Relaxed structures from a DFT study of randomly placed P atoms on Co sites in Co (P63/mmc); 12.0 per 100 lattice sites, begun with parallel moments

They can include metastable forms, forms that only their symmetry keeps from distorting, and reference structures, such as a clean host or a free molecule. Many lattices were held, and may come from another functional. Learned potentials proposed many of the starting structures, and made any amorphous part.

A periodic cell (169 Co and 23 P atoms, net moment 219.6 μB), relaxed in PBEsol with the lattice free:
192
Lattice="11.0641 2.1001 3.8839 4.9889 0.0433 -11.8732 -2.4622 12.6805 -0.0333" pbc="T T T"
Co 6.098 7.796 -10.98
Co 4.94 1.446 -10.861
Co 7.38 1.429 -10.856
Co 6.197 3.538 -10.939
Co 4.99 5.665 -10.903
Co 3.708 7.751 -10.91
Co 4.897 9.889 -10.926
Co 3.73 11.982 -10.934
Co 7.453 7.148 -9.061
Co 6.211 4.997 -8.951
Co 8.669 4.969 -8.98
Co 11.081 5.017 -8.976
Co 4.976 7.105 -8.957
Co 9.866 7.196 -9.024
Co 6.183 9.223 -8.97
Co 11.351 9.171 -9.036
Co 9.906 11.269 -8.986
Co 7.471 11.396 -8.978
P 8.684 13.41 -9.016
Co 6.181 0.745 -8.892
Co 3.72 0.8 -8.869
Co 9.89 2.841 -8.945
Co 4.984 2.879 -8.877
Co 7.415 2.883 -8.926
Co 12.302 2.853 -8.936
Co 3.761 4.995 -8.887
Co 2.511 7.144 -8.916
Co 3.75 9.202 -8.922
Co 4.964 11.323 -8.929
Co 2.512 11.357 -8.942
Co 6.15 13.445 -8.908
P 8.549 9.313 -8.804
P 12.313 9.782 -7.076
Co 13.554 3.538 -6.953
Co 8.659 3.577 -6.968
Co 11.103 3.586 -6.951
Co 7.449 5.697 -7.004
Co 9.882 5.699 -6.998
Co 12.319 5.651 -6.975
Co 11.11 7.74 -7.032
Co 3.785 7.811 -6.966
Co 6.226 7.789 -6.991
Co 8.66 7.794 -6.996
Co 4.985 9.915 -6.964
Co 7.429 9.936 -6.961
Co 9.911 9.888 -7.043
Co 13.501 11.906 -6.984
Co 6.205 12.024 -6.971
Co 8.681 12.041 -7.003
Co 11.145 11.973 -6.994
Co 9.888 14.115 -7.007
Co 12.349 14.125 -7.016
Co 4.973 1.465 -6.906
Co 7.425 1.479 -6.928
Co 9.891 1.465 -6.948
Co 3.752 3.572 -6.87
Co 6.2 3.581 -6.935
Co 14.786 5.604 -6.905
Co 2.532 5.686 -6.921
Co 5.003 5.702 -6.947
Co 13.519 7.767 -6.908
Co 2.548 9.983 -6.92
Co 3.773 12.038 -6.94
Co 1.294 12.064 -6.918
Co 11.194 9.26 -5.103
Co 7.478 11.339 -5.05
Co 9.919 11.318 -5.063
Co 3.734 0.789 -4.961
Co 7.447 2.895 -4.978
Co 9.903 2.889 -4.985
Co 12.344 2.886 -4.981
Co 3.812 5.009 -4.991
Co 6.253 4.991 -5.003
Co 8.688 5.009 -4.999
Co 13.56 5.015 -4.954
P 12.355 7.038 -4.985
Co 4.999 7.133 -4.975
Co 7.492 7.099 -5.007
Co 9.927 7.115 -5.006
Co 2.577 7.154 -5.029
Co 3.742 9.249 -5.008
Co 6.225 9.19 -5.024
Co 8.694 9.215 -5.046
Co 1.277 9.301 -5.002
Co 5.033 11.302 -4.961
Co 0.014 11.371 -4.965
Co 6.207 13.45 -5.025
Co 8.671 13.451 -5.049
Co 11.113 13.489 -5.046
Co 6.225 0.747 -4.933
Co 4.99 2.833 -4.924
Co 11.112 5.002 -4.929
Co 1.364 5.084 -4.856
Co 2.571 11.388 -4.94
P 12.347 11.505 -4.881
Co 2.528 2.946 -4.733
P 1.259 11.96 -3.154
P 5.217 5.686 -3.111
Co 1.194 7.799 -3.055
Co 8.696 7.831 -3.05
Co 11.211 7.81 -3.114
Co 7.394 9.938 -3.104
Co 9.933 9.931 -3.111
Co 12.402 10.004 -3.146
P 6.361 12.039 -3.093
Co 8.718 12.059 -3.106
Co 11.099 12.1 -3.062
Co 9.865 14.174 -3.052
Co 7.417 1.531 -3.039
Co 6.188 3.561 -2.992
Co 8.671 3.601 -3.006
P 11.082 3.616 -2.975
Co 13.568 3.61 -2.976
Co 7.494 5.705 -2.981
P 0.298 5.797 -3.017
Co 2.885 5.862 -2.988
Co 6.311 7.763 -3.015
P 3.401 8.021 -3.008
Co 4.916 9.674 -3.005
Co -0.034 9.875 -3.027
Co 2.426 10.03 -2.996
Co 7.418 14.112 -3.042
Co 2.475 1.273 -2.932
P 3.914 3.052 -2.893
P 1.257 3.191 -2.873
Co 9.898 5.748 -2.927
Co 12.351 5.667 -2.884
Co 4.979 1.084 -2.805
Co 4.162 11.973 -2.846
Co 4.691 6.92 -1.354
Co 1.242 4.804 -1.299
P 8.579 9.321 -1.302
P 11.363 9.341 -1.336
Co 9.892 11.347 -1.166
Co 7.449 11.377 -1.173
Co 9.843 2.839 -1.051
Co 12.281 2.918 -1.054
Co 3.674 4.724 -1.078
Co -0.277 6.847 -1.14
Co 2.612 11.366 -1.098
Co 6.058 13.298 -1.123
Co 8.63 13.416 -1.072
Co 1.086 0.701 -0.956
Co 2.453 2.685 -0.982
Co 4.969 2.674 -0.954
Co -0.119 2.823 -1.021
Co 7.401 2.859 -1.032
Co 6.151 4.954 -1.033
Co 8.604 4.983 -1.042
Co 2.235 6.997 -1.002
Co 10.003 7.476 -0.994
P 5.811 8.828 -1.044
Co -1.326 9.047 -1.048
Co 3.534 9.081 -0.981
Co 1.121 9.217 -1.046
P -0.357 11.072 -1.038
P 3.758 13.414 -0.95
Co 11.068 5.103 -0.866
Co 7.528 7.216 -0.946
Co 5.125 10.898 -0.897
Co 0.951 12.969 -0.921
Co 7.256 9.677 0.482
Co 9.856 9.692 0.488
P 3.575 7.535 0.724
Co 8.599 11.896 0.834
Co 8.558 3.417 0.943
Co 11.025 3.456 0.939
P 9.636 5.323 0.882
Co 2.423 5.538 0.881
Co 4.856 5.601 0.87
Co 7.341 5.609 0.937
Co 6.095 7.598 0.891
Co 2.307 9.973 0.892
Co 3.81 11.879 0.867
Co 6.18 11.908 0.905
Co 7.338 14.018 0.869
Co 9.784 14.05 0.913
Co 4.885 1.231 0.985
Co 7.354 1.357 0.955
Co 3.675 3.44 0.956
Co 6.115 3.508 0.952
P 1.216 11.94 1.112
Co 9.115 7.449 1.241
Co 4.679 9.516 1.177
P 8.53 9.382 2.251
Co 7.331 11.235 2.844
Co 9.76 2.77 2.926
Co 8.53 4.87 2.94
Co 7.407 7.018 2.911
Co 6.092 13.327 2.895
Co 8.481 13.315 2.865
P 9.791 6.912 3.263

A periodic cell (169 Co and 23 P atoms, net moment 219.9 μB), relaxed in PBEsol with the lattice free:
192
Lattice="1.3139 -2.0482 11.8478 -11.0325 -6.3345 -0.1155 6.1237 -10.62 -3.971" pbc="T T T"
Co -3.663 -13.329 -3.177
Co -4.862 -15.519 -3.113
Co -2.45 -15.53 -3.043
Co -1.163 -13.503 -2.994
Co 1.254 -13.431 -2.972
Co 0.011 -11.284 -2.957
Co 2.459 -11.339 -2.976
Co 4.892 -11.306 -2.988
P 3.725 -9.175 -3.005
P -2.328 -11.628 -2.778
Co -4.875 -14.1 -1.157
Co -6.091 -11.948 -1.223
Co -2.393 -9.887 -1.232
Co -3.685 -16.218 -1.107
Co -2.434 -14.125 -1.079
Co -3.675 -12.001 -1.075
Co 0.035 -14.161 -1.009
Co 1.251 -12.026 -0.986
Co 3.689 -12.03 -1.004
Co -4.969 -9.863 -0.96
Co 0.051 -9.89 -0.958
Co 2.478 -9.911 -0.981
Co 4.921 -9.895 -1.022
Co -6.237 -7.867 -0.969
Co 3.682 -7.783 -1.037
Co -1.188 -7.749 -0.967
Co 1.259 -7.739 -1.001
Co -2.432 -5.663 -1.013
Co 0.011 -5.662 -1.024
Co 2.534 -5.591 -1.019
P 0.986 -3.688 -0.97
Co -1.159 -12.035 -0.95
Co -3.667 -7.716 -0.91
Co -8.453 -9.154 0.165
Co -3.656 -13.453 0.846
Co -6.13 -13.406 0.765
Co -7.287 -11.293 0.758
Co -4.872 -11.328 0.848
P -4.894 -15.538 0.856
Co -2.428 -15.546 0.897
Co -2.428 -11.323 0.94
Co 4.923 -11.328 0.939
P -6.176 -9.191 0.885
Co -3.588 -9.206 0.922
Co 3.689 -9.177 0.937
Co -9.787 -7.027 0.904
Co 2.463 -7.045 0.918
Co -1.177 -13.446 0.958
Co 1.228 -13.448 0.996
Co 0.017 -11.296 0.996
Co 2.465 -11.318 0.975
Co -1.251 -9.218 0.977
Co 1.259 -9.183 0.975
Co -4.901 -7.101 0.994
P -2.415 -7.064 1.004
Co -7.35 -7.024 0.972
Co 0.027 -7.041 0.977
Co -6.098 -4.958 0.984
Co -3.679 -4.982 0.991
Co -1.208 -4.966 0.981
Co 1.265 -4.922 0.953
Co -2.436 -2.833 0.992
Co -0.005 -2.81 0.991
Co -7.465 -9.834 2.615
Co -4.974 -14.136 2.74
P -3.754 -12.093 2.717
Co -5 -9.812 2.691
Co -1.218 -16.238 2.825
Co -6.159 -12.004 2.757
Co -3.681 -16.169 2.895
Co -2.412 -14.085 2.851
Co 6.157 -12.008 2.937
Co 0.001 -9.886 2.942
Co 2.466 -9.898 2.949
Co 4.904 -9.906 2.897
Co -3.638 -7.775 2.948
Co -1.197 -7.78 2.946
Co 1.246 -7.784 2.911
Co 3.677 -7.767 2.879
Co -8.604 -7.72 2.852
Co -6.124 -7.742 2.943
Co -7.34 -5.63 2.932
Co 2.47 -5.634 2.887
Co -1.231 -3.524 2.948
Co 1.207 -3.504 2.867
Co 0.006 -1.401 2.944
Co -0.03 -14.131 3.032
Co 2.46 -14.101 2.963
Co -1.198 -12.022 2.966
Co 1.225 -12.02 2.965
P 3.702 -11.966 2.952
Co -4.88 -5.682 2.993
Co -2.427 -5.64 2.963
Co 0.032 -5.641 2.955
Co -3.661 -3.537 2.985
Co -2.648 -10.095 3.202
P -6.307 -9.304 4.497
Co -4.764 -11.267 4.568
P -4.942 -15.562 4.747
Co -3.764 -13.638 4.687
Co -7.303 -11.257 4.725
Co -8.651 -9.149 4.733
Co -3.609 -17.577 4.8
Co -2.187 -15.484 4.811
Co -6.115 -13.341 4.776
Co 2.522 -7.082 4.803
Co -9.818 -6.991 4.826
P 1.263 -4.885 4.829
Co 3.717 -13.383 4.943
Co 2.517 -11.314 4.926
Co 4.97 -11.305 4.909
Co -1.129 -9.124 4.934
Co 1.299 -9.144 4.911
Co 3.749 -9.141 4.878
P -3.38 -8.872 4.897
Co -7.343 -7.096 4.89
Co -2.325 -6.969 4.933
Co -6.1 -4.94 4.923
Co -1.193 -4.884 4.933
Co -2.437 -2.792 4.941
Co 0.012 -2.813 4.908
P 0.117 -15.452 4.955
Co 1.21 -13.415 4.989
Co 0.12 -11.263 4.955
Co -4.899 -7.139 5.022
Co 0.102 -7.024 4.956
Co -3.651 -4.955 4.959
P -2.051 -11.19 5.059
Co -1.344 -13.245 5.184
Co -4.909 -9.504 6.287
Co -3.455 -12.05 6.447
Co -7.275 -9.595 6.594
Co -3.598 -16.156 6.709
Co -6.064 -11.869 6.733
Co 2.34 -5.695 6.711
Co -1.081 -16.201 6.806
Co -4.901 -14.053 6.762
P -2.632 -14.122 6.764
Co 4.997 -9.852 6.838
Co 2.548 -9.838 6.848
Co -8.632 -7.669 6.792
Co 3.705 -7.721 6.841
Co 2.522 -14.072 6.912
Co 3.763 -11.957 6.884
Co 6.226 -11.967 6.891
Co 1.302 -11.942 6.92
Co -2.426 -9.853 6.882
Co 0.068 -9.827 6.901
Co -1.141 -7.716 6.925
P 1.3 -7.747 6.917
Co -4.884 -5.572 6.932
Co -2.405 -5.578 6.927
Co -0.011 -5.531 6.918
Co -1.194 -3.452 6.929
Co 1.265 -3.477 6.906
Co 0.038 -14.042 6.984
P -6.047 -7.654 6.985
Co -3.509 -7.663 6.97
Co -1.148 -11.923 7.752
P -4.574 -10.909 8.011
P -7.616 -11.017 8.19
P -5.986 -13.714 8.629
Co -4.769 -15.538 8.722
Co -3.526 -13.039 8.69
Co -6.067 -9.289 8.771
Co 3.782 -9.156 8.834
Co -8.509 -9.061 8.758
Co 1.412 -9.014 8.83
Co -7.233 -7.035 8.781
Co 0.119 -7.001 8.848
Co 2.651 -11.223 8.877
Co -1.139 -9.185 8.88
Co -3.629 -9.128 8.91
Co -4.809 -7.032 8.882
Co -2.338 -7.017 8.916
Co 2.734 -6.821 8.925
Co -3.611 -4.889 8.902
Co -1.179 -4.88 8.895
Co 1.285 -4.881 8.888
Co 0.096 -2.769 8.907
P 0.48 -11.004 8.962
P -2.533 -11.028 9.16
Co -5.995 -11.773 9.474
P -7.228 -9.46 10.716
Co -8.491 -7.623 10.744
Co -6.016 -7.648 10.821
Co -3.61 -7.726 10.868
Co -4.8 -5.572 10.861
Co -2.365 -5.587 10.875
Co 0.041 -5.598 10.853
Co -1.114 -3.468 10.857
Co 1.38 -3.483 10.88

A periodic cell (169 Co and 23 P atoms, net moment 220.2 μB), relaxed in PBEsol with the lattice free:
192
Lattice="-4.9066 8.4881 7.8369 -4.8937 -8.5046 7.8617 9.8478 -0.0193 7.8783" pbc="T T T"
Co 1.337 0.762 2.668
Co -1.329 0.739 2.935
Co 0.019 -1.311 3.273
Co 0.159 -3.234 4.815
P 1.532 -0.622 4.831
Co 0.08 1.264 4.761
Co 2.535 1.412 4.799
Co -2.314 -2.831 4.911
Co 3.739 -0.723 4.857
P -1.246 -0.642 4.926
Co -1.214 3.449 4.886
Co -2.52 1.284 5.046
Co -0.007 -1.435 6.613
Co -2.701 -1.073 6.625
P 0.133 2.707 6.617
Co 1.29 0.668 6.807
Co 2.474 2.785 6.821
Co -1.171 4.884 6.827
Co 1.268 -3.59 6.916
Co -3.606 -3.501 6.884
Co -1.19 -3.526 6.874
Co 2.465 -1.466 6.867
Co 4.925 -1.449 6.884
Co 3.714 0.667 6.852
Co 6.149 0.673 6.893
Co -1.106 0.795 6.895
Co -3.736 4.968 6.896
Co -2.434 2.912 6.97
Co -2.49 -5.649 7.081
P -3.656 1.047 7.078
Co -1.225 -0.731 8.747
Co -5.02 -7.057 8.822
P 1.31 -4.985 8.826
P -3.885 -4.789 8.807
Co 4.957 -2.928 8.802
Co -2.408 -2.79 8.798
Co 0.038 -2.755 8.797
Co 3.67 -0.754 8.837
Co 1.207 -0.702 8.756
Co 0.021 1.425 8.827
Co 2.455 1.396 8.797
Co 4.892 1.371 8.846
Co 1.174 3.484 8.764
Co 3.648 3.522 8.831
Co -2.357 5.461 8.786
Co 0.053 5.551 8.82
P -3.98 7.822 8.846
P -2.093 -6.876 8.894
Co -1.009 -4.876 8.862
Co 2.509 -2.894 8.853
Co -4.958 -2.837 8.852
Co 6.13 -0.779 8.88
Co -3.668 -0.676 8.857
Co 8.542 -0.712 8.915
Co -4.94 1.387 8.893
Co 7.325 1.385 8.868
Co -2.427 1.468 8.905
Co -3.85 3.579 8.946
Co -4.789 5.809 8.941
P -1.319 3.489 9.01
P 4.872 -1.711 10.597
Co -2.462 7.084 10.567
Co -1.129 -7.824 10.726
Co -2.406 -5.612 10.713
Co 2.411 -1.468 10.734
P 3.585 0.964 10.709
Co -6.13 4.882 10.749
P -3.624 5.076 10.699
Co -4.893 -5.664 10.753
Co 2.472 -5.681 10.803
Co 6.226 -3.582 10.814
Co -6.176 -3.546 10.801
Co -3.649 -3.534 10.769
Co -1.19 -3.503 10.789
Co 1.255 -3.545 10.795
Co -4.906 -1.43 10.815
Co -2.437 -1.399 10.783
Co 0.018 -1.394 10.786
Co -3.696 0.698 10.827
Co -1.2 0.702 10.792
Co 1.23 0.695 10.785
Co 6.049 0.681 10.843
Co -0.017 2.831 10.809
Co 4.888 2.847 10.83
Co 2.425 2.882 10.787
Co -1.194 4.942 10.844
Co 1.249 4.921 10.793
Co 3.709 4.961 10.807
Co 0.042 7.036 10.794
Co 0.067 -5.675 10.859
Co 7.36 -1.452 10.871
Co -6.159 0.66 10.871
Co 7.342 2.772 10.864
Co -2.538 2.901 10.908
Co 3.706 -3.595 10.962
Co -4.922 2.794 10.988
Co 3.886 -0.553 12.28
P 6.086 -0.645 12.592
Co -3.637 -5.007 12.677
Co -1.185 -4.972 12.734
Co -4.886 -2.889 12.733
Co -2.419 -2.858 12.735
Co -2.44 5.652 12.725
Co 4.963 5.66 12.735
Co 0.065 -7.1 12.76
Co 2.513 -7.089 12.787
P 3.719 -5.039 12.789
Co 1.292 -4.925 12.786
Co 6.154 -4.907 12.848
Co -7.34 -2.862 12.799
Co 0.059 -2.831 12.758
Co 5.082 -2.613 12.82
Co -6.136 -0.756 12.834
Co -3.656 -0.761 12.763
Co -1.19 -0.727 12.761
Co 1.297 -0.692 12.757
Co -4.921 1.315 12.834
Co -2.421 1.342 12.775
Co 0.026 1.417 12.761
Co 2.516 1.426 12.767
Co -6.254 3.47 12.83
Co -1.209 3.529 12.79
Co 1.234 3.489 12.779
Co 6.183 3.522 12.821
Co 3.703 3.566 12.787
Co 0.042 5.647 12.764
Co 2.468 5.651 12.755
Co 1.263 7.775 12.768
Co 2.498 -2.725 12.86
Co -7.357 1.386 12.919
Co 4.946 1.503 12.871
P -3.62 3.308 12.957
P 3.739 5.072 14.615
Co -0.022 -5.738 14.726
Co -3.627 -3.586 14.685
Co -1.205 -3.587 14.709
Co 3.729 -3.55 14.655
Co -4.856 -1.486 14.704
Co -2.4 -1.462 14.723
Co 0.052 -1.449 14.731
Co 3.791 0.451 14.682
Co -3.621 0.642 14.735
Co -1.166 0.656 14.736
Co 1.293 0.771 14.731
Co -4.9 2.796 14.701
Co -1.181 4.933 14.7
Co 1.25 4.882 14.709
Co 2.458 7.056 14.747
Co 4.899 7.064 14.738
Co 3.677 -7.808 14.759
Co 2.487 -5.684 14.761
Co 4.919 -5.66 14.757
P 1.085 -3.765 14.787
P 2.337 -1.231 14.774
Co -8.582 0.66 14.839
Co -2.397 2.767 14.795
P -0.01 2.786 14.776
Co 2.514 2.813 14.781
Co 4.85 2.911 14.83
P 4.976 -1.594 14.93
Co -7.364 -1.451 14.859
Co -6.117 0.63 14.902
Co 2.424 -2.851 16.558
Co 2.609 5.52 16.615
Co 1.228 -5.019 16.741
Co 3.643 -4.953 16.715
Co -2.43 -2.875 16.685
Co 0.014 -2.864 16.709
P -5.928 -1.006 16.672
Co -1.212 -0.751 16.696
Co -3.64 -0.747 16.688
Co 1.24 -0.707 16.728
Co -2.369 1.337 16.72
Co 0.054 1.386 16.724
Co 2.52 1.35 16.715
Co -4.725 1.469 16.698
Co -1.17 3.513 16.741
Co 1.24 3.48 16.716
Co 3.701 -0.763 16.757
P 3.675 3.317 16.926
Co 1.269 -3.581 18.658
Co -2.417 -1.453 18.657
Co 2.482 -1.472 18.691
Co 0.038 -1.44 18.672
Co -3.59 0.663 18.67
Co -1.159 0.657 18.684
P 1.273 0.683 18.676
Co 2.414 2.732 18.748
Co 0.025 2.806 18.71
Co -1.195 -0.738 20.635
Co 1.279 -0.725 20.686
Co 0.072 1.366 20.665
